Relaxed structures from a DFT study of O on N's site in a stack of amorphous SiO2 between TiN(001) electrodes with 1.7 more O per nm²

They can include metastable forms and reference structures, such as a clean host or a free molecule. Learned potentials proposed many of the starting structures, and made any amorphous part.

A periodic cell (N64O93Si44Ti65), relaxed in r2SCAN:
266
Lattice="10.79 0 0 0 10.79 0 -0.142 -1.2255 29.3194" pbc="T T T"
N 3.228 2.693 0.037
N 0.784 4.354 0.049
N 4.889 5.177 0.017
N 2.393 6.887 0.021
Ti 4.433 7.308 0.038
N 4.003 9.33 0.03
N 8.249 10.167 0.039
N 1.55 0.212 0.1
Ti 3.627 0.562 0.079
N 5.743 1.022 0.098
Ti 7.827 1.372 0.11
N 9.931 1.86 0.09
Ti 9.586 3.965 0.092
Ti 2.816 4.768 0.148
N 9.041 6.041 0.14
N 6.58 7.707 0.097
N 10.687 8.519 0.127
Ti 1.201 2.28 0.187
Ti 8.644 8.12 0.2
Ti 10.292 10.603 0.208
N 3.666 0.618 2.133
Ti 5.737 1.043 2.146
N 7.805 1.461 2.144
N 1.184 2.284 2.15
Ti 3.309 2.689 2.135
N 5.336 3.117 2.1
Ti 7.383 3.527 2.072
N 9.463 3.947 2.142
N 2.832 4.78 2.125
Ti 4.943 5.181 2.125
N 6.98 5.602 2.104
N 0.338 6.438 2.147
N 4.475 7.257 2.124
N 1.994 8.924 2.142
Ti 4.038 9.337 2.139
N 6.137 9.752 2.129
Ti 1.597 0.148 2.191
Ti 9.867 1.898 2.198
Ti 0.721 4.402 2.174
Ti 9.038 5.988 2.188
Ti 2.415 6.906 2.156
Ti 6.521 7.656 2.165
N 8.635 8.097 2.175
Ti 10.766 8.482 2.209
Ti 8.202 10.194 2.173
N 10.293 10.584 2.183
Ti 3.675 0.622 4.218
O 7.397 3.544 4.228
Ti 9.543 3.969 4.233
Ti 2.819 4.782 4.244
N 4.906 5.186 4.244
Ti 6.951 5.672 4.228
N 1.594 0.198 4.284
N 5.731 1.038 4.257
Ti 7.805 1.369 4.28
N 9.88 1.877 4.298
Ti 1.202 2.28 4.295
N 3.248 2.697 4.253
Ti 5.239 3.11 4.278
N 0.756 4.369 4.281
N 9.042 6.012 4.29
Ti 0.335 6.44 4.293
N 2.403 6.861 4.272
Ti 4.481 7.259 4.267
N 6.551 7.682 4.277
Ti 8.63 8.104 4.303
N 10.721 8.495 4.29
Ti 1.998 8.923 4.35
N 4.067 9.338 4.272
Ti 6.147 9.732 4.275
N 8.217 10.156 4.285
Ti 10.294 10.563 4.282
Ti 9.863 1.89 6.312
Ti 3.23 2.681 6.348
N 10.294 -0.212 6.415
Ti 1.616 0.196 6.395
N 3.668 0.637 6.425
Ti 5.73 1.042 6.365
N 7.804 1.468 6.4
N 1.158 2.28 6.37
N 5.333 3.126 6.372
N 9.456 3.921 6.448
Ti 0.694 4.367 6.401
N 2.824 4.777 6.394
Ti 4.948 5.206 6.364
N 6.976 5.591 6.418
Ti 9.02 5.949 6.387
N 0.331 6.424 6.446
Ti 2.421 6.86 6.384
N 4.479 7.27 6.413
Ti 6.537 7.657 6.385
N 8.633 8.077 6.404
Ti 10.723 8.481 6.388
N 2.004 8.922 6.432
Ti 4.079 9.373 6.397
N 6.148 9.751 6.408
Ti 8.199 10.188 6.393
Ti 7.44 3.546 6.501
Ti 7.746 1.417 8.413
Ti 1.269 2.286 8.382
N 3.229 2.733 8.389
Ti 5.275 3.135 8.362
N 0.725 4.304 8.441
Ti 2.841 4.772 8.406
Ti 4.471 7.272 8.446
N 6.546 7.669 8.444
Ti 8.62 8.063 8.391
Ti 10.27 10.432 8.431
N 1.6 0.198 8.474
N 5.749 1.065 8.508
N 7.384 3.554 8.521
N 4.881 5.198 8.516
N 9.028 6.025 8.534
N 2.444 6.848 8.488
N 10.706 8.477 8.535
Ti 2.014 8.945 8.451
N 4.067 9.397 8.485
N 8.237 10.147 8.478
Ti 0.369 6.434 8.633
Ti 6.162 9.766 8.568
Ti 3.707 0.697 8.709
Ti 9.402 4.089 8.83
Ti 6.905 5.643 8.76
N 9.82 1.769 9.027
O 6.334 9.62 10.436
O 1.155 2.08 10.519
O 0.632 6.069 10.46
O 3.647 1.417 10.575
Si 10.428 1.453 10.594
O 6.821 5.838 10.626
O 10.498 -0.221 10.678
O 9.335 4.147 10.729
O 2.651 4.086 10.867
O 4.165 8.038 10.902
O 1.761 8.78 10.93
Si 2.612 2.441 11.237
Si 1.533 5.203 11.455
Si 5.442 8.933 11.527
Si 0.662 9.71 11.709
O 8.539 7.535 11.794
Si 2.834 7.861 11.831
O 9.864 2.015 11.998
Si 7.158 6.645 11.956
Si 9.886 3.66 12.162
O 2.462 6.337 12.159
O 0.58 4.304 12.406
O 6.099 7.767 12.415
O 4.92 10.078 12.543
O 1.399 0.033 12.561
O 10.683 8.715 12.676
O 2.513 2.276 12.864
Si 9.36 7.945 13.132
O 7.288 5.721 13.284
O 3.017 8.544 13.291
O 9.109 3.956 13.552
Si 2.025 0.974 13.709
Si 4.067 9.667 13.846
O 9.728 6.542 13.863
Si 8.608 5.374 14.141
O 8.566 8.923 14.162
O 3.271 0.179 14.381
O 0.898 1.226 14.839
O 5.031 9.032 14.96
O 8.322 5.418 15.733
Si 8.73 9.236 15.756
O 9.993 -0.53 15.982
Si 0.423 0.544 16.247
O 7.233 9.684 16.313
O 9.208 7.856 16.448
Si 5.659 9.172 16.438
O 1.833 0.064 16.929
Si 9.112 6.3 16.851
O 10.54 5.578 17.087
O 4.542 -0.689 17.218
O 10.537 1.646 17.202
O 5.69 7.714 17.17
Si 3.025 -0.555 17.853
O 2.393 8.759 18.132
O 8.402 6.309 18.297
O 1.883 6.079 18.369
Si 0.519 5.204 18.473
Si 10.544 2.189 18.718
O 0.574 3.596 18.657
Si 5.594 7.311 18.742
O 6.06 5.763 18.969
Si 2.525 7.422 19.019
O 3.289 0.348 19.191
O 8.995 2.265 19.239
O 4.088 7.233 19.289
O 6.305 8.578 19.515
O 6.9 0.517 19.746
O 0.548 1.148 19.669
O 10.45 5.697 19.768
Si 8.935 6.247 19.826
O 6.647 3.165 19.968
Si 7.686 1.906 20.152
Si 6.463 4.773 20.201
O 8.961 7.71 20.449
O 1.833 7.702 20.462
Si 6.367 9.914 20.465
O 7.932 5.293 20.67
Si 3.477 0.258 20.812
O 10.142 -0.846 20.91
O 4.85 -0.62 21.047
Si 0.506 0.286 21.041
O 2.458 5.164 20.96
O 2.009 -0.289 21.324
O 5.29 5.014 21.284
Si 9.017 8.929 21.485
Si 2.004 6.616 21.642
O 7.522 9.571 21.572
O 3.685 1.631 21.676
O 8.188 1.686 21.692
Si 3.821 5.16 21.909
O 0.007 1.26 22.233
O 0.701 6.646 22.543
O 3.425 6.653 22.505
Si 9.346 1.651 22.836
O 9.505 8.396 22.934
O 3.634 3.985 22.965
Si 3.677 2.386 23.122
O 9.127 5.827 23.184
O 9.509 3.163 23.377
Si 10.2 7.016 23.432
O 7.093 4.069 23.723
O 5.135 2.147 23.854
Si 8.67 4.449 23.89
O 9.016 0.582 24.041
O 2.312 2.059 23.953
Si 6.114 3.15 24.666
O -0.051 7.213 24.945
O 3.875 0.128 25.112
O 1.761 9.225 25.06
Si 1.432 2.172 25.311
O 9.062 4.712 25.428
Si 9.675 0.229 25.51
O 0.295 1.038 25.501
O 0.671 3.572 25.535
O 5.13 4.157 25.476
O 4.123 8.235 25.524
O 6.283 6.594 25.571
O 7.12 2.42 25.705
Si 3.21 9.534 25.683
Si 0.544 8.435 25.837
O 10.086 9.5 25.919
Si 10.212 4.159 26.402
Si 5.797 5.266 26.428
Si 5.284 7.576 26.416
O 2.5 1.964 26.529
Si 3.75 0.923 26.572
O 8.591 0.631 26.675
Si 7.943 2.11 27.064
O 3.239 -0.561 27.238
O 9.385 2.964 27.226
O 4.64 6.201 27.226
O 1.224 7.972 27.222
O 5.003 1.58 27.257
O 6.887 4.622 27.372
O -0.011 5.234 27.411
O 5.987 8.606 27.375
N 7.377 2.159 28.726
Ti 1.728 7.723 29.051
Ti 5.101 1.857 29.187
Ti 6.838 4.491 29.281
Ti 0.191 5.249 29.269
Ti 6.058 8.529 29.278
